Relaxed structures from a DFT study of Si at the Σ3 (111)[1-10] symmetric tilt grain boundary in fcc Rh

They can include metastable forms and reference structures, such as a clean host or a free molecule. Learned potentials proposed many of the starting structures, and made any amorphous part.

A periodic cell (143 Rh and 1 Si atoms), relaxed in r2SCAN with the first 12 atoms held:
144
Lattice="8.0623 4.6548 0 -8.0623 4.6548 0 0 0 26.3366" pbc="T T T"
Rh -0.672 1.163 0
Rh 2.016 1.164 0
Rh -4.703 3.491 0
Rh -2.016 3.491 0
Rh 0.672 3.491 0
Rh 3.359 3.491 0
Rh 6.047 3.491 0
Rh -3.359 5.818 0
Rh -0.672 5.818 0
Rh 2.016 5.818 0
Rh 4.703 5.818 0
Rh 0.672 8.146 0
Rh 0.67 0.386 2.201
Rh -3.361 2.714 2.2
Rh -0.674 2.714 2.201
Rh 2.014 2.714 2.201
Rh -4.707 5.04 2.203
Rh -2.017 5.042 2.202
Rh 0.672 5.041 2.203
Rh 3.357 5.041 2.201
Rh 6.045 5.043 2.203
Rh -3.36 7.369 2.202
Rh -0.674 7.369 2.202
Rh 2.014 7.369 2.201
Rh -2.019 1.94 4.395
Rh 0.668 1.938 4.389
Rh 3.356 1.937 4.388
Rh -6.053 4.263 4.395
Rh -3.363 4.265 4.388
Rh -0.674 4.265 4.388
Rh 2.015 4.263 4.395
Rh 4.7 4.265 4.388
Rh 7.387 4.265 4.387
Rh -2.019 6.592 4.393
Rh 0.669 6.591 4.387
Rh 3.356 6.592 4.389
Rh -0.675 1.156 6.587
Rh 2.014 1.165 6.587
Rh -4.702 3.489 6.587
Rh -2.02 3.485 6.581
Rh 0.663 3.489 6.588
Rh 3.352 3.489 6.581
Rh -3.36 5.817 6.588
Rh -0.679 5.818 6.588
Rh 2.008 5.819 6.587
Rh 4.697 5.811 6.588
Rh -2.019 8.14 6.588
Rh 0.671 8.145 6.58
Rh -3.361 2.711 8.786
Rh -0.678 2.712 8.786
Rh 2.012 2.715 8.786
Rh -7.393 5.038 8.786
Rh -4.711 5.037 8.781
Rh 0.672 5.038 8.781
Rh 3.353 5.038 8.786
Rh 6.043 5.044 8.781
Rh -2.02 5.056 8.801
Rh -3.35 7.359 8.801
Rh -0.689 7.359 8.799
Rh 2.011 7.37 8.786
Rh -2.021 1.937 10.97
Rh 0.666 1.936 10.971
Rh 4.714 4.234 10.967
Rh -6.054 4.263 10.97
Rh -3.347 4.293 10.968
Rh -0.695 4.293 10.967
Rh 2.011 4.263 10.97
Rh -4.674 6.591 10.968
Si -2.02 6.592 10.981
Rh 0.632 6.589 10.967
Rh 3.354 6.591 10.971
Rh -0.696 8.889 10.967
Rh -3.355 5.82 13.142
Rh -0.692 5.821 13.139
Rh -2.022 8.127 13.139
Rh -0.683 1.158 13.164
Rh -4.711 3.49 13.164
Rh -2.024 3.479 13.169
Rh 0.666 3.491 13.164
Rh 3.345 3.489 13.169
Rh -6.051 5.811 13.164
Rh 2.006 5.811 13.164
Rh 4.7 5.813 13.164
Rh 0.671 8.145 13.169
Rh -2.02 1.935 15.368
Rh 0.668 1.937 15.365
Rh 3.356 1.938 15.364
Rh -6.051 4.264 15.369
Rh -3.362 4.264 15.364
Rh -0.679 4.264 15.364
Rh 2.01 4.265 15.368
Rh 4.698 4.262 15.363
Rh -2.02 6.591 15.353
Rh 0.666 6.592 15.363
Rh 3.355 6.591 15.365
Rh -0.676 8.917 15.363
Rh 0.666 0.385 17.552
Rh -3.364 2.713 17.552
Rh -0.676 2.712 17.552
Rh 2.011 2.712 17.552
Rh -4.707 5.04 17.553
Rh -2.021 5.04 17.552
Rh 0.666 5.04 17.553
Rh 3.355 5.04 17.552
Rh 6.042 5.038 17.553
Rh -3.363 7.366 17.552
Rh -0.678 7.366 17.551
Rh 2.01 7.366 17.552
Rh -0.676 1.162 19.749
Rh 2.011 1.161 19.749
Rh -4.707 3.488 19.749
Rh -2.019 3.489 19.749
Rh 0.669 3.488 19.749
Rh 3.356 3.488 19.749
Rh 2.012 5.816 19.749
Rh 4.699 5.816 19.749
Rh 0.668 8.143 19.749
Rh 6.043 3.488 19.75
Rh -3.363 5.816 19.75
Rh -0.676 5.816 19.75
Rh -2.018 1.938 21.946
Rh 0.67 1.938 21.946
Rh 3.357 1.938 21.947
Rh -6.049 4.265 21.946
Rh -3.361 4.266 21.947
Rh -0.674 4.265 21.947
Rh 2.014 4.265 21.946
Rh 4.701 4.265 21.947
Rh 7.388 4.265 21.947
Rh -2.018 6.593 21.947
Rh 0.67 6.593 21.947
Rh 3.357 6.593 21.946
Rh 0.67 0.387 24.135
Rh -3.362 2.714 24.135
Rh -0.674 2.714 24.135
Rh 2.014 2.714 24.135
Rh 4.701 2.714 24.136
Rh -4.705 5.041 24.136
Rh -2.018 5.042 24.136
Rh 0.67 5.041 24.135
Rh 3.357 5.041 24.134
Rh 6.045 5.041 24.135
Rh -0.674 7.369 24.135
Rh 2.014 7.369 24.135

A periodic cell (143 Rh and 1 Si atoms), relaxed in r2SCAN with the first 12 atoms held:
144
Lattice="8.0623 4.6548 0 -8.0623 4.6548 0 0 0 26.3366" pbc="T T T"
Rh -0.672 1.163 0
Rh 2.016 1.164 0
Rh -4.703 3.491 0
Rh -2.016 3.491 0
Rh 0.672 3.491 0
Rh 3.359 3.491 0
Rh 6.047 3.491 0
Rh -3.359 5.818 0
Rh -0.672 5.818 0
Rh 2.016 5.818 0
Rh 4.703 5.818 0
Rh 0.672 8.146 0
Rh 0.673 0.39 2.202
Rh -3.358 2.718 2.202
Rh -0.67 2.718 2.202
Rh 2.017 2.718 2.202
Rh 4.705 2.717 2.201
Rh -4.701 5.045 2.201
Rh -2.014 5.046 2.201
Rh 0.673 5.045 2.202
Rh 3.361 5.045 2.202
Rh 6.048 5.045 2.202
Rh -0.671 7.372 2.202
Rh 2.016 7.373 2.202
Rh -2.014 1.945 4.389
Rh 0.674 1.944 4.389
Rh 3.362 1.943 4.39
Rh -6.046 4.271 4.393
Rh -3.357 4.272 4.39
Rh -0.668 4.27 4.392
Rh 2.018 4.271 4.389
Rh 4.704 4.273 4.392
Rh 7.392 4.271 4.39
Rh -2.014 6.598 4.39
Rh 0.673 6.599 4.39
Rh 3.361 6.599 4.389
Rh -0.669 1.171 6.585
Rh 2.019 1.169 6.586
Rh -4.7 3.499 6.586
Rh -2.013 3.498 6.586
Rh 0.677 3.496 6.59
Rh 3.363 3.497 6.586
Rh 6.049 3.497 6.586
Rh -3.356 5.825 6.594
Rh -0.67 5.824 6.586
Rh 2.019 5.824 6.585
Rh 4.706 5.827 6.59
Rh 0.673 8.151 6.591
Rh 0.677 0.399 8.784
Rh -3.356 2.719 8.777
Rh -0.671 2.723 8.784
Rh 2.015 2.725 8.777
Rh 4.707 2.722 8.79
Rh 3.361 5.048 8.784
Rh 6.053 5.048 8.784
Rh -4.697 5.052 8.79
Rh -2.013 5.052 8.79
Rh 0.675 5.054 8.784
Rh -0.665 7.38 8.777
Rh 2.023 7.378 8.784
Rh -2.015 1.95 10.973
Rh 0.678 1.95 10.974
Rh -6.048 4.273 10.966
Rh -3.355 4.293 10.999
Rh -0.664 4.272 10.965
Rh 2.019 4.272 10.973
Rh 4.706 4.28 10.965
Rh 7.394 4.272 10.974
Rh -4.684 6.594 10.999
Rh -2.026 6.595 10.996
Rh 0.673 6.604 10.974
Rh 3.366 6.604 10.974
Rh -0.67 1.172 13.169
Rh -4.696 3.53 13.168
Rh -2.017 3.529 13.168
Rh 0.677 3.497 13.168
Rh 3.385 3.481 13.168
Rh 6.024 3.479 13.168
Rh -6.016 5.815 13.169
Si -3.358 5.825 13.169
Rh -0.699 5.814 13.168
Rh 2.018 5.826 13.169
Rh 4.705 5.829 13.168
Rh 0.672 8.152 13.168
Rh -3.355 4.293 15.338
Rh -4.684 6.595 15.338
Rh -2.026 6.595 15.339
Rh -2.015 1.95 15.364
Rh 0.679 1.951 15.363
Rh -6.047 4.273 15.372
Rh -0.663 4.273 15.371
Rh 2.019 4.272 15.364
Rh 4.707 4.281 15.371
Rh 7.395 4.272 15.363
Rh 0.673 6.605 15.363
Rh 3.367 6.605 15.363
Rh 4.707 2.721 17.547
Rh -4.698 5.051 17.547
Rh -2.014 5.052 17.547
Rh 0.677 0.399 17.553
Rh -3.356 2.719 17.56
Rh -0.672 2.723 17.553
Rh 2.015 2.725 17.56
Rh 3.361 5.048 17.553
Rh 6.053 5.048 17.553
Rh 0.674 5.054 17.553
Rh -0.665 7.38 17.56
Rh 2.023 7.378 17.553
Rh 0.677 3.497 19.746
Rh -3.356 5.825 19.743
Rh 4.706 5.827 19.746
Rh 0.672 8.151 19.746
Rh -0.669 1.171 19.751
Rh 2.02 1.17 19.751
Rh -4.7 3.499 19.751
Rh -2.013 3.499 19.751
Rh 3.363 3.497 19.751
Rh 6.049 3.498 19.751
Rh -0.67 5.824 19.751
Rh 2.018 5.825 19.751
Rh -2.013 1.945 21.947
Rh 0.675 1.945 21.947
Rh 3.363 1.944 21.946
Rh -6.046 4.271 21.944
Rh -3.357 4.273 21.946
Rh -0.668 4.271 21.944
Rh 2.018 4.272 21.947
Rh 4.705 4.274 21.944
Rh 7.393 4.271 21.947
Rh -2.014 6.599 21.946
Rh 0.674 6.6 21.947
Rh 3.362 6.6 21.947
Rh 0.673 0.39 24.134
Rh -3.358 2.718 24.135
Rh -0.671 2.718 24.135
Rh 2.017 2.718 24.134
Rh 4.704 2.717 24.136
Rh -4.702 5.045 24.136
Rh -2.015 5.045 24.136
Rh 0.673 5.045 24.135
Rh 3.36 5.045 24.134
Rh 6.048 5.045 24.134
Rh -0.671 7.372 24.135
Rh 2.016 7.373 24.134

A periodic cell (144 Rh and 1 Si atoms), relaxed in r2SCAN with the first 12 atoms held:
145
Lattice="8.0623 4.6548 0 -8.0623 4.6548 0 0 0 26.3366" pbc="T T T"
Rh -0.672 1.163 0
Rh 2.016 1.164 0
Rh -4.703 3.491 0
Rh -2.016 3.491 0
Rh 0.672 3.491 0
Rh 3.359 3.491 0
Rh 6.047 3.491 0
Rh -3.359 5.818 0
Rh -0.672 5.818 0
Rh 2.016 5.818 0
Rh 4.703 5.818 0
Rh 0.672 8.146 0
Rh -3.362 2.717 2.186
Rh -0.675 2.712 2.186
Rh 2.016 2.712 2.186
Rh 4.704 2.717 2.187
Rh -7.392 5.041 2.19
Rh -4.702 5.043 2.188
Rh -2.014 5.042 2.187
Rh 0.67 5.04 2.188
Rh 3.355 5.042 2.186
Rh 6.043 5.043 2.188
Rh -0.672 7.37 2.19
Rh 2.014 7.37 2.19
Rh -2.024 1.941 4.365
Rh 0.668 1.942 4.363
Rh 3.361 1.941 4.365
Rh -6.047 4.266 4.362
Rh -3.357 4.267 4.365
Rh -0.675 4.259 4.365
Rh 2.013 4.259 4.365
Rh 4.694 4.268 4.365
Rh 7.385 4.266 4.362
Rh -2.022 6.59 4.363
Rh 0.669 6.59 4.362
Rh 3.36 6.59 4.363
Rh -0.705 1.169 6.53
Rh -4.685 3.509 6.53
Rh 6.021 3.509 6.529
Rh -6.022 5.824 6.53
Rh -0.669 5.786 6.529
Rh 2.004 5.787 6.53
Rh 0.668 8.143 6.546
Rh -2.02 3.489 6.56
Rh 0.668 3.483 6.571
Rh 3.356 3.488 6.56
Rh -3.359 5.818 6.571
Rh 4.695 5.818 6.571
Rh 0.668 0.599 8.613
Rh -0.862 7.26 8.611
Rh 2.197 7.26 8.613
Rh -3.328 2.719 8.786
Rh -0.7 2.74 8.786
Rh 2.035 2.74 8.786
Rh 4.662 2.719 8.786
Rh -4.705 5.041 8.785
Rh -2.033 5.005 8.786
Rh 0.667 5.037 8.785
Rh 3.367 5.005 8.786
Rh 6.04 5.041 8.785
Si 0.665 8.141 9.907
Rh 0.666 1.936 10.997
Rh -2.037 1.972 10.99
Rh 3.369 1.973 10.991
Rh -0.702 4.233 10.991
Rh 2.034 4.231 10.99
Rh -3.326 4.258 10.991
Rh 4.659 4.258 10.991
Rh -2.021 6.591 10.996
Rh 3.354 6.59 10.997
Rh -5.858 4.375 11.182
Rh 7.19 4.377 11.182
Rh 0.667 6.364 11.183
Rh -2.022 3.487 13.222
Rh 0.666 3.493 13.214
Rh 3.353 3.487 13.222
Rh -3.372 5.811 13.214
Rh 4.702 5.811 13.214
Rh 0.665 8.142 13.243
Rh -0.672 1.196 13.264
Rh 2.004 1.196 13.264
Rh -4.681 3.464 13.263
Rh -0.713 5.801 13.263
Rh 2.044 5.802 13.264
Rh -2.051 8.118 13.263
Rh -2.021 1.939 15.425
Rh 0.668 1.943 15.437
Rh 3.357 1.939 15.425
Rh -6.05 4.265 15.425
Rh -3.361 4.265 15.425
Rh -0.677 4.262 15.425
Rh 2.013 4.262 15.425
Rh 4.697 4.264 15.425
Rh 7.385 4.265 15.425
Rh -2.025 6.588 15.437
Rh 0.668 6.59 15.425
Rh 3.36 6.589 15.437
Rh 0.667 0.386 17.602
Rh -3.361 2.713 17.607
Rh -0.679 2.714 17.607
Rh 2.013 2.714 17.607
Rh 4.696 2.713 17.607
Rh -4.706 5.04 17.602
Rh -2.02 5.037 17.607
Rh 0.667 5.038 17.602
Rh 3.355 5.037 17.607
Rh 6.041 5.04 17.602
Rh -0.678 7.366 17.602
Rh 2.012 7.367 17.602
Rh -0.675 1.161 19.789
Rh -4.707 3.489 19.789
Rh -2.019 3.489 19.791
Rh 0.669 3.488 19.788
Rh 3.356 3.489 19.791
Rh 6.044 3.489 19.789
Rh -6.05 5.815 19.789
Rh -3.362 5.816 19.789
Rh -0.674 5.817 19.789
Rh 2.011 5.817 19.789
Rh 4.699 5.816 19.788
Rh 0.668 8.143 19.786
Rh -2.017 1.938 21.974
Rh 0.67 1.938 21.973
Rh 3.357 1.938 21.974
Rh -6.049 4.266 21.973
Rh -3.361 4.266 21.974
Rh -0.673 4.266 21.974
Rh 2.013 4.266 21.974
Rh 4.702 4.266 21.974
Rh 7.389 4.265 21.973
Rh -2.017 6.593 21.973
Rh 0.67 6.593 21.973
Rh 3.357 6.593 21.973
Rh 0.67 0.387 24.149
Rh -3.361 2.714 24.149
Rh -0.673 2.714 24.149
Rh 2.014 2.714 24.149
Rh 4.702 2.714 24.149
Rh -4.705 5.042 24.149
Rh -2.017 5.042 24.149
Rh 0.671 5.042 24.149
Rh 3.358 5.042 24.149
Rh 6.046 5.042 24.149
Rh -0.673 7.369 24.149
Rh 2.014 7.369 24.149

A slab (143 Rh and 1 Si atoms, net moment 6 μB), relaxed in r2SCAN with the first 12 atoms held:
144
Lattice="8.0623 4.6548 0 -8.0623 4.6548 0 0 0 37.06" pbc="T T F"
Rh -0.671 1.163 19.633
Rh -4.702 3.491 19.633
Rh -2.015 3.491 19.633
Rh 0.672 3.491 19.633
Rh 3.36 3.491 19.633
Rh 6.047 3.491 19.633
Rh -6.046 5.818 19.633
Rh -3.359 5.818 19.633
Rh -0.671 5.818 19.633
Rh 2.016 5.818 19.633
Rh 4.704 5.818 19.633
Rh 0.672 8.146 19.633
Rh -0.678 1.16 6.509
Rh 2.01 1.16 6.509
Rh -4.709 3.487 6.509
Rh -2.022 3.487 6.509
Rh 0.666 3.487 6.509
Rh 3.353 3.487 6.509
Rh 6.041 3.487 6.509
Rh -3.365 5.814 6.509
Rh -0.678 5.814 6.509
Rh 2.01 5.814 6.509
Rh 4.697 5.814 6.509
Rh 0.666 8.142 6.509
Rh -2.019 1.937 8.662
Rh 0.669 1.937 8.662
Rh 3.356 1.937 8.662
Rh -6.05 4.264 8.662
Rh -3.363 4.264 8.662
Rh -0.675 4.264 8.662
Rh 2.013 4.264 8.662
Rh 4.7 4.265 8.662
Rh 7.387 4.265 8.662
Rh -2.019 6.592 8.662
Rh 0.669 6.592 8.662
Rh 3.356 6.592 8.662
Rh 0.668 0.385 10.841
Rh -3.363 2.712 10.841
Rh -0.675 2.713 10.841
Rh 2.012 2.713 10.841
Rh 4.699 2.712 10.84
Rh -4.707 5.04 10.84
Rh -2.019 5.04 10.84
Rh 0.668 5.04 10.84
Rh 3.356 5.04 10.841
Rh 6.043 5.04 10.84
Rh -0.676 7.367 10.84
Rh 2.012 7.367 10.841
Rh -0.675 1.161 13.046
Rh 2.012 1.161 13.046
Rh -4.706 3.489 13.046
Rh -2.019 3.489 13.046
Rh 0.669 3.489 13.046
Rh 3.356 3.489 13.046
Rh 6.043 3.489 13.046
Rh -3.363 5.816 13.046
Rh -0.675 5.816 13.046
Rh 2.012 5.816 13.046
Rh 4.7 5.816 13.046
Rh 0.668 8.143 13.046
Rh -2.018 1.937 15.243
Rh 0.67 1.938 15.243
Rh 3.357 1.938 15.243
Rh -6.049 4.265 15.243
Rh -3.361 4.265 15.243
Rh -0.674 4.265 15.243
Rh 2.013 4.265 15.243
Rh 4.701 4.265 15.242
Rh 7.388 4.265 15.243
Rh -2.018 6.592 15.242
Rh 0.67 6.593 15.243
Rh 3.357 6.593 15.243
Rh 0.671 0.387 17.431
Rh -3.36 2.715 17.432
Rh -0.672 2.715 17.431
Rh 2.015 2.714 17.432
Rh 4.703 2.714 17.431
Rh -4.704 5.042 17.431
Rh -2.016 5.042 17.431
Rh 0.671 5.042 17.431
Rh 3.359 5.042 17.431
Rh 6.046 5.042 17.431
Rh -0.673 7.369 17.431
Rh 2.015 7.369 17.432
Rh 0.673 0.388 21.833
Rh -3.358 2.715 21.833
Rh -0.671 2.715 21.833
Rh 2.016 2.715 21.833
Rh -4.704 5.042 21.838
Rh -2.015 5.044 21.837
Rh 0.675 5.041 21.838
Rh 3.36 5.043 21.833
Rh 6.048 5.045 21.838
Rh -3.358 7.37 21.837
Rh -0.672 7.369 21.837
Rh 2.017 7.37 21.833
Rh -2.016 1.94 24.025
Rh 0.672 1.939 24.022
Rh -6.048 4.266 24.025
Rh -3.36 4.267 24.023
Rh -0.671 4.267 24.023
Rh 2.017 4.266 24.025
Rh 4.705 4.267 24.023
Rh 7.389 4.267 24.023
Rh -4.703 6.592 24.023
Rh -2.015 6.594 24.029
Rh 0.672 6.592 24.023
Rh 3.359 6.594 24.022
Rh -0.669 1.157 26.231
Rh 2.016 1.168 26.232
Rh -4.698 3.488 26.232
Rh -2.017 3.475 26.207
Rh 0.664 3.489 26.231
Rh 3.345 3.497 26.207
Rh 6.046 3.493 26.235
Rh -3.363 5.816 26.235
Rh -0.671 5.816 26.235
Rh 2.012 5.823 26.231
Rh 4.697 5.812 26.231
Rh 0.683 8.152 26.206
Rh -3.357 2.718 28.413
Rh -0.675 2.717 28.412
Rh 2.02 2.715 28.413
Rh -7.393 5.037 28.413
Rh -4.715 5.035 28.413
Rh 0.682 5.035 28.412
Rh 3.36 5.038 28.412
Rh -2.017 5.052 28.411
Rh 6.046 5.055 28.412
Rh -3.352 7.364 28.411
Rh -0.682 7.364 28.41
Rh 2.01 7.37 28.413
Si -2.018 6.592 30.417
Rh -2.018 1.942 30.563
Rh 0.67 1.937 30.571
Rh 4.724 4.235 30.572
Rh -6.055 4.262 30.562
Rh -3.347 4.302 30.574
Rh -0.689 4.302 30.573
Rh 2.016 4.262 30.563
Rh -4.665 6.586 30.574
Rh 0.628 6.585 30.573
Rh 3.357 6.593 30.571
Rh -0.702 8.887 30.573

A slab (143 Rh and 1 Si atoms, net moment 2.6 μB), relaxed in r2SCAN with the first 12 atoms held:
144
Lattice="8.0623 4.6548 0 -8.0623 4.6548 0 0 0 37.06" pbc="T T F"
Rh -0.671 1.163 19.633
Rh -4.702 3.491 19.633
Rh -2.015 3.491 19.633
Rh 0.672 3.491 19.633
Rh 3.36 3.491 19.633
Rh 6.047 3.491 19.633
Rh -6.046 5.818 19.633
Rh -3.359 5.818 19.633
Rh -0.671 5.818 19.633
Rh 2.016 5.818 19.633
Rh 4.704 5.818 19.633
Rh 0.672 8.146 19.633
Rh -0.678 1.147 6.521
Rh -4.708 3.486 6.529
Rh 3.353 3.486 6.529
Rh 6.042 3.489 6.528
Rh -6.051 5.814 6.528
Rh -3.376 5.821 6.521
Rh 2.019 5.82 6.521
Rh 4.696 5.816 6.529
Rh 0.665 8.142 6.529
Rh -1.995 3.502 6.552
Rh 0.638 3.503 6.554
Rh -0.677 5.782 6.554
Si -0.676 4.264 8.607
Rh 3.355 1.938 8.67
Rh -2.002 1.967 8.672
Rh 0.653 1.965 8.673
Rh -6.05 4.264 8.671
Rh -3.328 4.264 8.672
Rh 1.978 4.263 8.674
Rh 4.699 4.265 8.671
Rh -2.002 6.564 8.672
Rh 0.651 6.563 8.674
Rh 3.356 6.592 8.67
Rh -0.675 8.918 8.67
Rh -3.363 2.712 10.846
Rh -0.674 2.73 10.824
Rh 2.013 2.712 10.848
Rh 4.698 2.713 10.84
Rh -7.395 5.038 10.84
Rh -4.707 5.043 10.839
Rh -2.003 5.032 10.824
Rh 0.654 5.032 10.827
Rh 3.357 5.043 10.84
Rh 6.045 5.039 10.839
Rh -0.675 7.369 10.848
Rh 2.015 7.367 10.84
Rh -0.675 1.16 13.05
Rh 2.009 1.162 13.047
Rh -4.704 3.491 13.047
Rh -2.016 3.49 13.044
Rh 0.665 3.49 13.045
Rh 3.354 3.491 13.047
Rh -3.364 5.817 13.05
Rh -0.675 5.812 13.045
Rh 4.703 5.817 13.047
Rh -2.02 8.14 13.047
Rh 0.67 8.14 13.047
Rh 2.013 5.816 13.05
Rh -2.018 1.938 15.246
Rh 0.671 1.938 15.247
Rh -6.049 4.265 15.244
Rh -3.361 4.264 15.246
Rh -0.674 4.265 15.239
Rh 2.014 4.264 15.246
Rh 4.701 4.265 15.244
Rh 7.388 4.27 15.237
Rh -4.701 6.59 15.237
Rh -2.017 6.593 15.247
Rh 0.669 6.593 15.246
Rh 3.353 6.59 15.237
Rh 0.671 0.387 17.432
Rh -3.362 2.713 17.43
Rh -0.673 2.715 17.432
Rh 2.017 2.713 17.43
Rh 4.702 2.714 17.433
Rh -4.704 5.042 17.432
Rh -2.016 5.042 17.432
Rh 0.67 5.041 17.432
Rh 3.358 5.042 17.432
Rh 6.046 5.042 17.432
Rh -0.673 7.371 17.43
Rh 2.015 7.369 17.432
Rh 0.672 0.388 21.835
Rh -3.359 2.715 21.835
Rh -0.672 2.715 21.835
Rh 2.016 2.715 21.835
Rh 4.703 2.715 21.835
Rh -4.703 5.042 21.835
Rh -2.015 5.042 21.835
Rh 0.672 5.042 21.835
Rh 3.359 5.042 21.835
Rh 6.047 5.042 21.835
Rh -0.672 7.37 21.835
Rh 2.016 7.37 21.835
Rh -2.016 1.939 24.023
Rh 0.671 1.939 24.023
Rh 3.358 1.939 24.023
Rh -6.047 4.266 24.023
Rh -3.36 4.266 24.023
Rh -0.672 4.266 24.024
Rh 2.015 4.266 24.023
Rh 4.702 4.266 24.023
Rh 7.39 4.266 24.023
Rh -2.016 6.593 24.023
Rh 0.671 6.593 24.023
Rh 3.359 6.593 24.023
Rh -0.674 1.162 26.23
Rh 2.014 1.162 26.23
Rh -4.705 3.489 26.23
Rh -2.018 3.489 26.23
Rh 0.67 3.489 26.23
Rh 3.357 3.489 26.23
Rh 6.045 3.489 26.23
Rh -3.361 5.817 26.23
Rh -0.674 5.817 26.23
Rh 2.014 5.817 26.229
Rh 4.701 5.817 26.23
Rh 0.67 8.144 26.23
Rh 0.671 0.387 28.408
Rh -3.36 2.714 28.408
Rh -0.673 2.714 28.408
Rh 2.015 2.714 28.408
Rh 4.702 2.714 28.408
Rh -4.704 5.042 28.408
Rh -2.017 5.042 28.408
Rh 0.671 5.042 28.408
Rh 3.358 5.042 28.408
Rh 6.046 5.042 28.408
Rh -0.673 7.369 28.408
Rh 2.015 7.369 28.408
Rh -2.019 1.937 30.561
Rh 0.668 1.937 30.561
Rh 3.356 1.937 30.561
Rh -6.05 4.264 30.561
Rh -3.363 4.264 30.561
Rh -0.675 4.264 30.561
Rh 2.012 4.264 30.561
Rh 4.699 4.264 30.561
Rh 7.387 4.264 30.561
Rh -2.019 6.592 30.561
Rh 0.668 6.592 30.561
Rh 3.356 6.592 30.561
